Relaxed structures from a DFT study of the reaction Si2H6(g) → SiH3* + SiH3* (dissociative adsorption) at the two atoms of one dimer (bare Si and bare Si) on otherwise H-covered Si(001)-2×1, with one As atom in the nearest like top site that isn't bonded to the site

They can include metastable forms and reference structures, such as a clean host or a free molecule. Learned potentials proposed many of the starting structures, and made any amorphous part.

A slab (AsH51Si113), relaxed in r2SCAN+rVV10 with the first 64 atoms held:
165
Lattice="15.3748 0 0 0 15.3748 0 0 0 27.5" pbc="T T F"
H 1.922 0.789 6
H 5.766 0.789 6
H 9.609 0.789 6
H 13.453 0.789 6
H 1.922 3.055 6
H 5.766 3.055 6
H 9.609 3.055 6
H 13.453 3.055 6
H 1.922 4.633 6
H 5.766 4.633 6
H 9.609 4.633 6
H 13.453 4.633 6
H 1.922 6.899 6
H 5.766 6.899 6
H 9.609 6.899 6
H 13.453 6.899 6
H 1.922 8.476 6
H 5.766 8.476 6
H 9.609 8.476 6
H 13.453 8.476 6
H 1.922 10.742 6
H 5.766 10.742 6
H 9.609 10.742 6
H 13.453 10.742 6
H 1.922 12.32 6
H 5.766 12.32 6
H 9.609 12.32 6
H 13.453 12.32 6
H 1.922 14.586 6
H 5.766 14.586 6
H 9.609 14.586 6
H 13.453 14.586 6
Si 1.922 1.922 6.968
Si 5.766 1.922 6.968
Si 9.609 1.922 6.968
Si 13.453 1.922 6.968
Si 1.922 5.766 6.968
Si 5.766 5.766 6.968
Si 9.609 5.766 6.968
Si 13.453 5.766 6.968
Si 1.922 9.609 6.968
Si 5.766 9.609 6.968
Si 9.609 9.609 6.968
Si 13.453 9.609 6.968
Si 1.922 13.453 6.968
Si 5.766 13.453 6.968
Si 9.609 13.453 6.968
Si 13.453 13.453 6.968
Si 0 1.922 8.327
Si 3.844 1.922 8.327
Si 7.687 1.922 8.327
Si 11.531 1.922 8.327
Si 0 5.766 8.327
Si 3.844 5.766 8.327
Si 7.687 5.766 8.327
Si 11.531 5.766 8.327
Si 0 9.609 8.327
Si 3.844 9.609 8.327
Si 7.687 9.609 8.327
Si 11.531 9.609 8.327
Si 0 13.453 8.327
Si 3.844 13.453 8.327
Si 7.687 13.453 8.327
Si 11.531 13.453 8.327
Si 3.881 0.002 9.689
Si 7.654 0 9.684
Si 11.565 -0.001 9.682
Si 15.342 0 9.683
Si 3.872 3.844 9.684
Si 7.647 3.843 9.679
Si 11.565 3.844 9.678
Si 15.336 3.845 9.687
Si 3.88 7.684 9.689
Si 7.658 7.687 9.685
Si 11.571 7.688 9.681
Si 15.341 7.686 9.686
Si 3.876 11.53 9.685
Si 7.652 11.532 9.682
Si 11.566 11.533 9.681
Si 15.338 11.53 9.687
Si 9.605 3.843 10.938
Si 9.608 11.544 10.947
Si 1.918 3.843 10.96
Si 1.924 7.683 10.962
Si 9.615 7.697 10.95
Si 1.921 11.528 10.959
Si 1.922 15.372 10.957
Si 9.609 15.371 10.953
Si 5.774 0.005 11.138
Si 13.451 0 11.124
Si 5.761 3.844 11.126
Si 13.445 3.85 11.13
Si 5.775 7.678 11.135
Si 13.453 7.686 11.131
Si 5.766 11.53 11.128
Si 13.448 11.525 11.132
Si 9.645 5.767 12.25
Si 1.918 1.918 12.272
Si 9.616 1.926 12.251
Si 1.918 5.762 12.281
Si 1.921 9.606 12.278
Si 9.653 9.623 12.258
Si 1.922 13.45 12.275
Si 9.612 13.456 12.275
Si 5.775 1.937 12.544
Si 13.443 1.924 12.522
Si 5.77 5.754 12.548
Si 13.422 5.767 12.539
Si 5.767 9.601 12.529
Si 13.433 9.605 12.537
Si 5.769 13.451 12.534
Si 13.45 13.453 12.525
Si 7.838 5.694 13.749
Si 7.82 9.632 13.736
Si 0.099 1.916 13.76
Si 3.73 1.918 13.769
Si 11.408 1.927 13.758
Si 7.833 1.968 13.755
Si 0.089 5.763 13.76
Si 3.729 5.753 13.787
Si 11.393 5.848 13.798
Si 11.413 9.535 13.8
Si 0.099 9.607 13.762
Si 3.735 9.604 13.775
Si 0.107 13.449 13.766
Si 3.734 13.45 13.769
Si 7.802 13.461 13.774
Si 11.424 13.45 13.769
Si 8.729 7.675 14.68
Si 10.779 3.87 14.937
Si 8.405 0.028 14.983
Si 10.813 0.004 14.982
Si 0.689 3.84 14.979
Si 3.092 3.827 14.991
Si 0.691 7.683 14.983
Si 3.097 7.683 14.984
Si 0.713 11.525 14.985
Si 3.122 11.529 14.989
Si 8.444 11.534 14.985
Si 10.851 11.507 14.973
Si 0.713 15.372 14.984
Si 3.122 15.371 14.987
As 8.33 3.842 15.204
Si 11.02 7.69 15.268
H 11.265 3.842 16.349
H 0.179 -0.001 16.379
H 3.656 0 16.382
H 7.867 0.033 16.376
H 11.35 0.016 16.375
H 0.157 3.836 16.374
H 3.594 3.801 16.396
H 5.536 5.34 16.408
H 0.169 7.684 16.382
H 3.608 7.689 16.39
H 8.072 7.671 16.385
H 6.013 8.945 16.354
H 0.181 11.527 16.381
H 3.658 11.528 16.384
H 7.889 11.498 16.373
H 11.361 11.531 16.377
Si 6.821 8.048 17.212
Si 5.838 5.99 17.704
H 7.391 8.798 18.358
H 6.802 5.176 18.481
H 4.593 6.194 18.484

A slab (AsH51Si113), relaxed in r2SCAN+rVV10 with the first 64 atoms held:
165
Lattice="15.3748 0 0 0 15.3748 0 0 0 27.5" pbc="T T F"
H 1.922 0.789 6
H 5.766 0.789 6
H 9.609 0.789 6
H 13.453 0.789 6
H 1.922 3.055 6
H 5.766 3.055 6
H 9.609 3.055 6
H 13.453 3.055 6
H 1.922 4.633 6
H 5.766 4.633 6
H 9.609 4.633 6
H 13.453 4.633 6
H 1.922 6.899 6
H 5.766 6.899 6
H 9.609 6.899 6
H 13.453 6.899 6
H 1.922 8.476 6
H 5.766 8.476 6
H 9.609 8.476 6
H 13.453 8.476 6
H 1.922 10.742 6
H 5.766 10.742 6
H 9.609 10.742 6
H 13.453 10.742 6
H 1.922 12.32 6
H 5.766 12.32 6
H 9.609 12.32 6
H 13.453 12.32 6
H 1.922 14.586 6
H 5.766 14.586 6
H 9.609 14.586 6
H 13.453 14.586 6
Si 1.922 1.922 6.968
Si 5.766 1.922 6.968
Si 9.609 1.922 6.968
Si 13.453 1.922 6.968
Si 1.922 5.766 6.968
Si 5.766 5.766 6.968
Si 9.609 5.766 6.968
Si 13.453 5.766 6.968
Si 1.922 9.609 6.968
Si 5.766 9.609 6.968
Si 9.609 9.609 6.968
Si 13.453 9.609 6.968
Si 1.922 13.453 6.968
Si 5.766 13.453 6.968
Si 9.609 13.453 6.968
Si 13.453 13.453 6.968
Si 0 1.922 8.327
Si 3.844 1.922 8.327
Si 7.687 1.922 8.327
Si 11.531 1.922 8.327
Si 0 5.766 8.327
Si 3.844 5.766 8.327
Si 7.687 5.766 8.327
Si 11.531 5.766 8.327
Si 0 9.609 8.327
Si 3.844 9.609 8.327
Si 7.687 9.609 8.327
Si 11.531 9.609 8.327
Si 0 13.453 8.327
Si 3.844 13.453 8.327
Si 7.687 13.453 8.327
Si 11.531 13.453 8.327
Si 3.878 0.002 9.686
Si 7.65 0 9.681
Si 11.565 -0.002 9.682
Si 15.34 0.001 9.687
Si 3.879 3.845 9.684
Si 7.651 3.844 9.681
Si 11.571 3.843 9.675
Si 15.345 3.844 9.685
Si 3.882 7.686 9.688
Si 7.649 7.688 9.685
Si 11.559 7.688 9.684
Si 15.342 7.686 9.686
Si 3.881 11.529 9.687
Si 7.652 11.531 9.684
Si 11.564 11.532 9.683
Si 15.343 11.531 9.685
Si 9.616 3.838 10.936
Si 9.607 15.367 10.948
Si 1.922 0.001 10.959
Si 1.924 3.845 10.96
Si 1.924 7.686 10.959
Si 9.604 7.694 10.957
Si 1.923 11.53 10.959
Si 9.609 11.535 10.953
Si 5.768 0.004 11.132
Si 13.448 0.003 11.13
Si 13.453 3.841 11.124
Si 5.766 3.852 11.129
Si 5.768 7.683 11.14
Si 13.447 7.686 11.124
Si 5.769 11.523 11.135
Si 13.451 11.534 11.125
Si 9.61 1.919 12.246
Si 9.577 5.757 12.249
Si 1.922 1.923 12.276
Si 1.925 5.766 12.278
Si 1.924 9.608 12.275
Si 9.571 9.616 12.276
Si 1.92 13.453 12.274
Si 9.598 13.453 12.271
Si 5.77 1.935 12.531
Si 13.443 1.929 12.536
Si 13.453 5.762 12.526
Si 5.784 9.602 12.546
Si 13.455 9.607 12.524
Si 5.764 13.452 12.526
Si 13.448 13.454 12.53
Si 5.788 5.759 12.551
Si 7.821 1.967 13.742
Si 11.398 5.725 13.741
Si 0.106 1.923 13.77
Si 3.736 1.925 13.771
Si 11.395 1.92 13.763
Si 0.109 5.764 13.771
Si 3.74 5.766 13.772
Si 7.832 5.796 13.788
Si 7.804 9.526 13.813
Si 0.11 9.609 13.769
Si 3.739 9.606 13.768
Si 11.415 9.646 13.752
Si 0.107 13.453 13.768
Si 3.733 13.452 13.767
Si 7.789 13.454 13.77
Si 11.411 13.458 13.761
Si 10.522 7.685 14.685
Si 0.717 0 14.987
Si 3.126 0 14.986
Si 8.384 0.026 14.973
Si 10.792 0.001 14.985
Si 0.717 3.843 14.991
Si 3.125 3.846 14.992
Si 10.693 3.832 14.955
Si 0.717 7.687 14.988
Si 3.126 7.687 14.991
Si 0.718 11.532 14.987
Si 3.127 11.529 14.986
Si 8.371 11.508 14.982
Si 10.78 11.548 14.986
As 8.257 3.848 15.179
Si 8.221 7.653 15.247
H 11.387 7.533 16.237
H 0.182 0 16.381
H 3.658 -0.001 16.382
H 7.848 0.035 16.367
H 11.333 0.007 16.377
H 0.177 3.845 16.383
H 3.656 3.843 16.387
H 11.221 3.856 16.353
H 0.175 7.688 16.38
H 3.653 7.689 16.388
H 0.181 11.53 16.381
H 3.658 11.533 16.382
H 7.865 11.536 16.388
H 11.344 11.553 16.369
H 10.279 9.42 17.31
H 9.208 5.366 17.628
Si 10.844 8.084 17.596
H 12.144 8.247 18.308
Si 9.4 6.509 18.548
H 8.115 7.154 18.894
H 10.061 6.033 19.794

A slab (AsH51Si113), relaxed in r2SCAN+rVV10 with the first 64 atoms held:
165
Lattice="15.3748 0 0 0 15.3748 0 0 0 27.5" pbc="T T F"
H 1.922 0.789 6
H 5.766 0.789 6
H 9.609 0.789 6
H 13.453 0.789 6
H 1.922 3.055 6
H 5.766 3.055 6
H 9.609 3.055 6
H 13.453 3.055 6
H 1.922 4.633 6
H 5.766 4.633 6
H 9.609 4.633 6
H 13.453 4.633 6
H 1.922 6.899 6
H 5.766 6.899 6
H 9.609 6.899 6
H 13.453 6.899 6
H 1.922 8.476 6
H 5.766 8.476 6
H 9.609 8.476 6
H 13.453 8.476 6
H 1.922 10.742 6
H 5.766 10.742 6
H 9.609 10.742 6
H 13.453 10.742 6
H 1.922 12.32 6
H 5.766 12.32 6
H 9.609 12.32 6
H 13.453 12.32 6
H 1.922 14.586 6
H 5.766 14.586 6
H 9.609 14.586 6
H 13.453 14.586 6
Si 1.922 1.922 6.968
Si 5.766 1.922 6.968
Si 9.609 1.922 6.968
Si 13.453 1.922 6.968
Si 1.922 5.766 6.968
Si 5.766 5.766 6.968
Si 9.609 5.766 6.968
Si 13.453 5.766 6.968
Si 1.922 9.609 6.968
Si 5.766 9.609 6.968
Si 9.609 9.609 6.968
Si 13.453 9.609 6.968
Si 1.922 13.453 6.968
Si 5.766 13.453 6.968
Si 9.609 13.453 6.968
Si 13.453 13.453 6.968
Si 0 1.922 8.327
Si 3.844 1.922 8.327
Si 7.687 1.922 8.327
Si 11.531 1.922 8.327
Si 0 5.766 8.327
Si 3.844 5.766 8.327
Si 7.687 5.766 8.327
Si 11.531 5.766 8.327
Si 0 9.609 8.327
Si 3.844 9.609 8.327
Si 7.687 9.609 8.327
Si 11.531 9.609 8.327
Si 0 13.453 8.327
Si 3.844 13.453 8.327
Si 7.687 13.453 8.327
Si 11.531 13.453 8.327
Si 3.88 0.002 9.689
Si 7.654 0 9.683
Si 11.568 -0.001 9.682
Si 15.343 0.001 9.685
Si 3.87 3.843 9.681
Si 7.65 3.842 9.677
Si 11.573 3.842 9.676
Si 15.337 3.846 9.689
Si 3.878 7.686 9.688
Si 7.66 7.688 9.683
Si 11.572 7.689 9.683
Si 15.339 7.687 9.688
Si 3.873 11.531 9.685
Si 7.652 11.532 9.682
Si 11.563 11.531 9.685
Si 15.334 11.529 9.689
Si 9.613 3.834 10.929
Si 9.611 15.37 10.949
Si 1.923 0.001 10.96
Si 1.919 3.844 10.96
Si 1.921 7.686 10.96
Si 9.615 7.698 10.952
Si 1.918 11.529 10.96
Si 9.605 11.536 10.954
Si 5.773 0.006 11.135
Si 13.454 0.003 11.127
Si 5.76 3.839 11.116
Si 13.447 3.853 11.137
Si 5.775 7.683 11.128
Si 13.453 7.686 11.139
Si 5.764 11.533 11.124
Si 13.445 11.521 11.139
Si 9.619 1.923 12.249
Si 9.66 5.757 12.233
Si 1.922 1.923 12.277
Si 1.919 5.765 12.279
Si 1.918 9.608 12.278
Si 9.643 9.617 12.276
Si 1.921 13.452 12.275
Si 9.612 13.456 12.27
Si 5.775 1.936 12.539
Si 13.447 1.928 12.529
Si 5.766 5.752 12.525
Si 5.761 9.606 12.525
Si 5.767 13.453 12.53
Si 13.452 13.454 12.525
Si 13.425 5.769 12.553
Si 13.427 9.599 12.553
Si 7.838 5.672 13.698
Si 0.107 1.924 13.769
Si 3.737 1.924 13.772
Si 11.407 1.928 13.761
Si 7.832 1.969 13.75
Si 0.101 5.767 13.77
Si 3.736 5.761 13.773
Si 11.386 5.847 13.806
Si 11.401 9.527 13.821
Si 0.102 9.605 13.77
Si 3.734 9.608 13.771
Si 7.8 9.633 13.753
Si 0.108 13.452 13.768
Si 3.735 13.453 13.768
Si 7.8 13.466 13.764
Si 11.422 13.453 13.764
Si 8.686 7.649 14.662
Si 10.764 3.869 14.939
Si 0.717 0 14.986
Si 3.126 0 14.988
Si 8.403 0.029 14.979
Si 10.81 0.003 14.981
Si 0.713 3.846 14.99
Si 3.121 3.842 14.994
Si 0.717 7.686 14.992
Si 3.125 7.685 14.988
Si 0.715 11.528 14.987
Si 3.124 11.532 14.988
Si 8.438 11.546 14.986
Si 10.847 11.515 14.974
As 8.311 3.85 15.192
Si 10.968 7.678 15.284
H 7.73 7.353 16.184
H 0.185 0 16.382
H 3.661 -0.001 16.382
H 7.862 0.031 16.371
H 11.345 0.011 16.375
H 0.179 3.842 16.384
H 3.658 3.844 16.387
H 11.243 3.841 16.353
H 0.192 7.686 16.389
H 3.664 7.685 16.382
H 0.185 11.532 16.383
H 3.662 11.531 16.382
H 7.881 11.544 16.374
H 11.364 11.559 16.375
H 6.246 9.163 16.756
Si 7.189 8.196 17.365
H 9.8 9.99 17.662
H 6.444 7.172 18.141
Si 8.994 9.108 18.532
H 9.812 7.998 19.073
H 8.413 9.895 19.652
